Relaxed point defects in Zr4Mn3Ni2Fe3 (C2/m)

Each is one defect in a periodic cell, named by the atoms that it adds and removes. Nearby atoms may have rearranged, and its site needn't be the most stable one. Unless it was free, the lattice is the bulk crystal's, which may come from another functional.

One Zr vacancy (Fe12Mn12Ni8Zr15, net moment 52.7 μB), relaxed in r2SCAN:
47
Lattice="8.6748 -5.0381 0.0934 -17.3496 0 -0.1868 11.4721 0 -8.216" pbc="T T T"
Ni 0.63 -1.257 -8.327
Ni 4.969 -1.251 -8.281
Mn -1.536 0 -8.349
Ni 9.305 -3.781 -8.233
Ni 13.644 -3.787 -8.188
Mn 7.123 0 -8.247
Zr -1.468 -2.491 -6.75
Zr 7.206 -2.547 -6.656
Zr 2.817 0 -6.709
Mn 4.343 -2.467 -6.222
Mn -0.023 0 -6.25
Mn 8.647 0 -6.197
Mn 13.018 -2.571 -6.129
Zr -3.219 0 -5.871
Zr 1.494 -2.691 -5.751
Zr 10.169 -2.347 -5.658
Zr 5.747 0 -5.647
Fe -9.438 -1.26 -4.267
Fe -5.106 -3.78 -4.21
Fe -0.763 -3.778 -4.174
Fe -2.943 -2.512 -4.189
Fe -5.116 -1.269 -4.171
Fe -0.77 -1.253 -4.171
Fe -7.278 0 -4.195
Fe 3.559 -3.769 -4.077
Fe 7.905 -3.785 -4.078
Fe 5.732 -2.526 -4.095
Fe 3.569 -1.258 -4.116
Fe 1.394 0 -4.145
Zr -7.295 -2.547 -2.705
Zr -11.615 0 -2.735
Zr -2.926 0 -2.682
Zr 1.38 -2.491 -2.612
Mn -1.513 -2.505 -2.081
Mn -5.863 0 -2.11
Mn 7.162 -2.534 -1.987
Mn 2.805 0 -2.026
Zr -4.397 -2.516 -1.585
Zr -8.731 0 -1.643
Zr 4.278 -2.522 -1.492
Zr -0.061 0 -1.255
Ni -6.486 -3.75 -0.073
Mn -8.662 -2.473 -0.106
Ni 6.444 -3.758 0.044
Mn 0.012 -2.565 -0.013
Ni -2.231 -1.28 -0.049
Ni 2.189 -1.288 0.02

One Mn vacancy (Fe12Mn11Ni8Zr16, net moment 46.6 μB), relaxed in r2SCAN:
47
Lattice="8.6748 -5.0381 0.0934 -17.3496 0 -0.1868 11.4721 0 -8.216" pbc="T T T"
Ni 0.603 -3.776 -8.306
Ni 0.603 -1.262 -8.306
Ni 9.303 -3.781 -8.234
Ni 9.303 -1.257 -8.234
Zr -1.512 -2.519 -6.789
Zr -5.828 -0.019 -6.844
Zr 11.521 -5.019 -6.657
Zr 7.199 -2.519 -6.677
Mn -8.704 -0.003 -6.353
Mn -4.373 -2.519 -6.318
Mn 4.28 -2.519 -6.329
Mn 8.645 -5.035 -6.167
Zr 5.728 -5.037 -5.654
Zr 1.376 -2.519 -5.749
Zr 5.728 -0.001 -5.654
Zr 10.076 -2.519 -5.584
Fe -0.767 -3.775 -4.177
Fe 3.564 -3.774 -4.167
Fe -2.939 -2.519 -4.201
Fe -9.441 -1.264 -4.236
Fe -5.111 -1.263 -4.226
Fe -0.767 -1.263 -4.177
Fe 3.564 -1.264 -4.167
Fe -7.276 0 -4.248
Fe 1.399 0 -4.155
Fe 5.736 -2.519 -4.108
Fe 7.908 -3.774 -4.049
Fe 12.239 -3.775 -4.039
Zr -7.254 -2.519 -2.654
Zr -11.606 -0.001 -2.749
Zr 5.744 -5.037 -2.562
Zr 1.396 -2.519 -2.632
Mn -10.158 -2.519 -2.074
Mn -1.504 -2.519 -2.084
Mn 2.827 -5.035 -2.049
Mn 2.827 -0.003 -2.049
Zr -0.049 -5.019 -1.559
Zr -4.365 -2.519 -1.614
Zr -0.049 -0.019 -1.559
Zr 4.273 -2.519 -1.539
Ni -6.481 -3.776 -0.097
Ni -6.481 -1.262 -0.097
Mn -13.012 0 -0.14
Ni 2.169 -3.781 0.018
Mn 0 -2.519 0
Ni 2.169 -1.257 0.018
Mn -4.337 0 -0.047

One Fe vacancy (Fe11Mn12Ni8Zr16, net moment 49.3 μB), relaxed in r2SCAN:
47
Lattice="8.6748 -5.0381 0.0934 -17.3496 0 -0.1868 11.4721 0 -8.216" pbc="T T T"
Ni 0.625 -3.777 -8.323
Ni 9.3 -1.261 -8.23
Zr -5.815 0 -6.915
Zr -1.463 -2.516 -6.788
Zr 7.211 -2.522 -6.695
Zr 2.883 0 -6.727
Mn -4.345 -2.521 -6.324
Mn -8.653 0 -6.336
Mn -0.015 0 -6.267
Mn 4.33 -2.517 -6.23
Zr -2.943 0 -5.764
Zr 1.429 -2.478 -5.714
Zr 10.103 -2.56 -5.62
Zr 5.772 0 -5.636
Fe -5.13 -1.263 -4.26
Fe -5.102 -3.777 -4.222
Fe 3.545 -3.775 -4.166
Fe -2.939 -2.519 -4.201
Fe -9.422 -1.263 -4.236
Fe -0.775 -1.261 -4.18
Fe 1.399 0 -4.155
Fe -0.748 -3.775 -4.143
Fe 7.9 -3.777 -4.087
Fe 5.736 -2.519 -4.108
Fe 3.572 -1.261 -4.129
Zr -7.306 -2.56 -2.689
Zr -11.609 0 -2.732
Zr -2.975 0 -2.673
Zr 1.369 -2.478 -2.596
Mn -5.899 0 -2.16
Mn -1.532 -2.517 -2.079
Mn 7.142 -2.521 -1.986
Mn 2.812 0 -2.042
Zr -4.414 -2.522 -1.615
Zr -8.738 0 -1.581
Zr -0.085 0 -1.583
Zr 4.261 -2.516 -1.521
Ni -15.177 -1.26 -0.163
Ni -6.502 -3.778 -0.07
Mn -8.675 -2.519 -0.093
Ni -10.848 -1.26 -0.117
Ni -6.502 -1.261 -0.079
Mn -13.012 0 -0.14
Ni -2.173 -3.778 -0.023
Ni 2.172 -3.777 0.014
Mn 0 -2.519 0
Mn -4.337 0 -0.047

One Ni vacancy (Fe12Mn12Ni7Zr16, net moment 51 μB), relaxed in r2SCAN:
47
Lattice="8.6748 -5.0381 0.0934 -17.3496 0 -0.1868 11.4721 0 -8.216" pbc="T T T"
Ni 0.641 -3.778 -8.33
Mn -1.568 -0.005 -8.329
Mn 15.807 -5.028 -8.154
Ni 13.624 -1.26 -8.182
Zr -1.476 -2.52 -6.778
Zr -5.811 -0.041 -6.846
Zr 2.862 -0.008 -6.751
Zr 7.243 -2.504 -6.652
Mn -8.682 -0.009 -6.366
Mn -4.349 -2.531 -6.318
Mn -0.017 -0.008 -6.277
Mn 4.365 -2.523 -6.246
Zr 1.421 -2.54 -5.715
Zr -2.92 -0.016 -5.7
Zr 10.091 -2.527 -5.619
Zr 14.421 -5.036 -5.547
Fe -9.448 -1.256 -4.267
Fe -7.269 -0.003 -4.256
Fe -0.77 -3.779 -4.178
Fe -2.946 -2.516 -4.193
Fe -5.107 -1.26 -4.225
Fe -0.767 -1.263 -4.183
Fe 1.402 -0.007 -4.164
Fe 3.572 -3.774 -4.135
Fe 7.905 -3.779 -4.085
Fe 5.733 -2.512 -4.099
Fe 3.567 -1.26 -4.131
Fe 12.238 -3.783 -4.034
Zr -7.294 -2.503 -2.75
Zr -2.961 -5.017 -2.641
Zr 1.388 -2.521 -2.623
Zr 5.719 -5.03 -2.55
Mn -1.532 -2.51 -2.084
Mn 2.809 -5.026 -2.038
Mn 7.151 -2.511 -1.985
Mn 11.445 -5.034 -1.923
Zr -0.064 -5.037 -1.578
Zr -4.404 -2.478 -1.604
Zr -0.108 -0.015 -1.611
Zr 4.272 -2.511 -1.511
Mn -8.647 -2.514 -0.12
Ni -10.844 -1.26 -0.117
Ni -6.489 -1.259 -0.081
Ni -2.181 -3.779 -0.026
Ni 2.169 -3.779 0.023
Mn 0.002 -2.53 -0.015
Ni -2.169 -1.26 -0.023
